Relaxed crystal structures

Ca11Si4O18S (I4/mmm), relaxed in r2SCAN:
{"group": "I4/mmm", "cell": {"a": 10.425, "c": 8.829}, "sites": [["Ca", "2a", 0, 0, 0], ["Ca", "4c", 0, 0.5, 0], ["Ca", "16n", 0, 0.2492, 0.3011], ["Si", "8h", 0.2107, 0.2107, 0], ["O", "4d", 0, 0.5, 0.25], ["O", "16l", 0.1813, 0.3642, 0], ["O", "16m", 0.1446, 0.1446, 0.149], ["S", "2b", 0, 0, 0.5]]}

Li4SiS4 (Pnma), relaxed in r2SCAN:
{"group": "Pnma", "cell": {"a": 13.944, "b": 7.668, "c": 6.104}, "sites": [["Li", "4a", 0, 0, 0], ["Li", "4c", 0.4135, 0.25, 0.8699], ["Li", "8d", 0.178, -0.0003, 0.8101], ["Si", "4c", 0.0874, 0.25, 0.3476], ["S", "8d", 0.1543, 0.0216, 0.2205], ["S", "4c", 0.0874, 0.25, 0.6952], ["S", "4c", 0.4412, 0.25, 0.2667]]}

K2In2SiS4 (P21212), relaxed in r2SCAN:
{"group": "P2_12_12", "cell": {"a": 7.772, "b": 8.644, "c": 8.018}, "sites": [["K", "4c", 0.6048, 0.7553, 0.692], ["In", "4c", 0.1627, 0.626, 0.7974], ["Si", "2a", 0, 0, 0.8035], ["S", "4c", 0.0797, 0.1945, 0.95], ["S", "4c", 0.2073, 0.9174, 0.6541]]}

K3InSiS4 (P21), relaxed in r2SCAN:
{"group": "P2_1", "cell": {"a": 8.427, "b": 8.397, "c": 7.494, "beta": 101.3}, "sites": [["In", "2a", 0.8765, 0.626, 0.7303], ["K", "2a", 0.5281, 0.4105, 0.8021], ["K", "2a", 0.2961, 0.7973, 0.6506], ["K", "2a", 0.0796, 0.26, 0.7555], ["Si", "2a", 0.7214, -0.0085, 0.7817], ["S", "2a", 0.817, 0.1566, 0.9924], ["S", "2a", 0.6574, 0.7715, 0.8989], ["S", "2a", 0.9063, 0.9315, 0.6281], ["S", "2a", 0.5199, 0.0868, 0.6038]]}

K2In2SiS4 (P21), relaxed in r2SCAN:
{"group": "P2_1", "cell": {"a": 8.746, "b": 8.27, "c": 7.608, "beta": 108.04}, "sites": [["In", "2a", 0.886, 0.626, 0.7498], ["K", "2a", 0.5132, 0.4292, 0.8124], ["In", "2a", 0.34, 0.8254, 0.6127], ["K", "2a", 0.0713, 0.2431, 0.7219], ["Si", "2a", 0.7248, 1.0072, 0.7716], ["S", "2a", 0.8282, 0.191, 0.964], ["S", "2a", 0.6607, 0.7943, 0.8972], ["S", "2a", 0.8746, 0.9298, 0.6148], ["S", "2a", 0.5053, 0.1029, 0.5872]]}

Na3InSiS4 (P21), relaxed in r2SCAN:
{"group": "P2_1", "cell": {"a": 7.213, "b": 8.876, "c": 6.926, "beta": 91.99}, "sites": [["In", "2a", 0.8706, 0.59, 0.8224], ["Na", "2a", 0.5931, 0.3315, 0.7156], ["Na", "2a", 0.3367, 0.7291, 0.7516], ["Na", "2a", 0.1675, 0.1547, 0.6746], ["Si", "2a", 0.7502, 0.9624, 0.7742], ["S", "2a", 0.8597, 0.1598, -0.0905], ["S", "2a", 0.6455, 0.8098, 0.9812], ["S", "2a", 0.9666, 0.8512, 0.6233], ["S", "2a", 0.533, 0.0324, 0.5748]]}

InAlSiS4 (Fdd2), relaxed in r2SCAN:
{"group": "Fdd2", "cell": {"a": 23.143, "b": 20.66, "c": 11.738}, "sites": [["In", "8a", 0, 0, 0.8825], ["In", "8a", 0, 0, 0.375], ["In", "16b", 0.001, 0.2555, 0.1282], ["Al", "16b", 0.1242, 0.113, 0.123], ["Al", "16b", 0.126, 0.0734, 0.5811], ["Si", "16b", 0.1258, 0.1826, 0.4218], ["Si", "16b", 0.1246, 0.1396, 0.8781], ["S", "16b", 0.1959, 0.1304, -0.0064], ["S", "16b", 0.0531, 0.1305, -0.0073], ["S", "16b", 0.1971, 0.1298, 0.4913], ["S", "16b", 0.0545, 0.1296, 0.4922], ["S", "16b", 0.125, 0.1991, 0.2442], ["S", "16b", 0.1238, 0.0286, 0.2426], ["S", "16b", 0.1255, 0.0563, 0.7689], ["S", "16b", 0.1243, 0.2192, 0.7643]]}

Na12Ti2SiS12 (P-421c), relaxed in LDA:
{"group": "P-42_1c", "cell": {"a": 7.522, "c": 20.112}, "sites": [["Na", "8e", 0.1959, 0.5908, 0.0105], ["Na", "8e", 0.1979, 0.5846, 0.3447], ["Na", "8e", 0.2028, 0.5866, 0.6778], ["Ti", "4c", 0, 0, 0.3339], ["Si", "2a", 0, 0, 0], ["S", "8e", 0.0856, 0.2186, 0.06], ["S", "8e", 0.0889, 0.2338, 0.395], ["S", "8e", 0.0889, 0.2361, 0.7265]]}

K12Ti2SiS12 (P-421c), relaxed in LDA:
{"group": "P-42_1c", "cell": {"a": 8.15, "c": 21.977}, "sites": [["K", "8e", 0.199, 0.5812, 0.0121], ["K", "8e", 0.2008, 0.5746, 0.3459], ["K", "8e", 0.2049, 0.5766, 0.6792], ["Ti", "4c", 0, 0, 0.3339], ["Si", "2a", 0, 0, 0], ["S", "8e", 0.0794, 0.2024, 0.0547], ["S", "8e", 0.082, 0.2162, 0.3897], ["S", "8e", 0.0821, 0.2176, 0.7216]]}

Ba8Ti3SiS16 (Pm), relaxed in r2SCAN:
{"group": "Pm", "cell": {"a": 9.068, "b": 6.856, "c": 12.426, "beta": 89.65}, "sites": [["Ba", "1a", 0.675, 0, 0.415], ["Ba", "1b", 0.9136, 0.5, 0.913], ["Ba", "1b", 0.4106, 0.5, 0.5729], ["Ba", "1a", 0.1752, 0, 0.0731], ["Ba", "1a", 0.0251, 0, 0.6628], ["Ba", "1b", 0.5654, 0.5, 0.1682], ["Ba", "1b", 0.0709, 0.5, 0.3185], ["Ba", "1a", 0.5221, 0, 0.8165], ["Si", "1a", 0.2779, 0, 0.4177], ["Ti", "1b", 0.3188, 0.5, 0.918], ["Ti", "1b", 0.817, 0.5, 0.5659], ["Ti", "1a", 0.7702, 0, 0.0651], ["S", "1a", 0.0462, 0, 0.3965], ["S", "1b", 0.5657, 0.5, 0.9024], ["S", "1b", 0.0634, 0.5, 0.5834], ["S", "1a", 0.5231, 0, 0.0807], ["S", "1a", 0.3507, 0, 0.5807], ["S", "1b", 0.2353, 0.5, 0.0893], ["S", "1b", 0.737, 0.5, 0.3948], ["S", "1a", 0.8541, 0, 0.894], ["S", "2c", 0.3738, 0.2525, 0.3491], ["S", "2c", 0.2157, 0.2416, 0.8406], ["S", "2c", 0.7134, 0.2407, 0.6423], ["S", "2c", 0.8731, 0.2584, 0.1429]]}

Ba8Ti3SiS16 (Pm), relaxed in r2SCAN:
{"group": "Pm", "cell": {"a": 13.695, "b": 6.816, "c": 8.967, "beta": 109.09}, "sites": [["Ba", "1a", 0.1138, 0, 0.5455], ["Ba", "1a", 0.6051, 0, 0.5476], ["Ba", "1a", 0.1538, 0, 0.0789], ["Ba", "1a", 0.6494, 0, 0.0819], ["Ba", "1b", 0.4017, 0.5, 0.4686], ["Ba", "1b", 0.9017, 0.5, 0.465], ["Ba", "1b", 0.358, 0.5, 0.9264], ["Ba", "1b", 0.8585, 0.5, 0.9283], ["Si", "1a", 0.4017, 0, 0.7191], ["Ti", "1a", 0.899, 0, 0.7144], ["Ti", "1b", 0.1115, 0.5, 0.2943], ["Ti", "1b", 0.6101, 0.5, 0.2963], ["S", "1a", 0.3276, 0, 0.4688], ["S", "1a", 0.8176, 0, 0.451], ["S", "1a", 0.2998, 0, 0.8554], ["S", "1a", 0.7934, 0, 0.863], ["S", "1b", 0.1902, 0.5, 0.5586], ["S", "1b", 0.69, 0.5, 0.5609], ["S", "1b", 0.2181, 0.5, 0.1478], ["S", "1b", 0.7152, 0.5, 0.1466], ["S", "2c", 0.5012, 0.2467, 0.7787], ["S", "2c", 1.0086, 0.2537, 0.7783], ["S", "2c", 0.0039, 0.2444, 0.2301], ["S", "2c", 0.5011, 0.2462, 0.2329]]}

Ba8Ti3SiS16 (Cm), relaxed in r2SCAN:
{"group": "Cm", "cell": {"a": 13.702, "b": 13.629, "c": 8.965, "beta": 109.07}, "sites": [["Ba", "2a", 0.1138, 0, 0.5455], ["Ba", "2a", 0.605, 0, 0.5465], ["Ba", "2a", 0.1538, 0, 0.0796], ["Ba", "2a", 0.6487, 0, 0.0798], ["Ba", "4b", 0.4013, 0.2509, 0.4658], ["Ba", "4b", 0.358, 0.2501, 0.9266], ["Si", "2a", 0.4008, 0, 0.7173], ["Ti", "2a", 0.8996, 0, 0.7147], ["Ti", "4b", 0.1106, 0.2501, 0.2947], ["S", "2a", 0.3267, 0, 0.4669], ["S", "2a", 0.8177, 0, 0.4514], ["S", "2a", 0.2998, 0, 0.855], ["S", "2a", 0.7934, 0, 0.8622], ["S", "4b", 0.1901, 0.2502, 0.5591], ["S", "4b", 0.2164, 0.2497, 0.1463], ["S", "4b", 0.5001, 0.1235, 0.7763], ["S", "4b", 0.009, 0.1271, 0.7788], ["S", "4b", 0.0039, 0.1218, 0.2307], ["S", "4b", 0.0009, 0.3766, 0.2313]]}
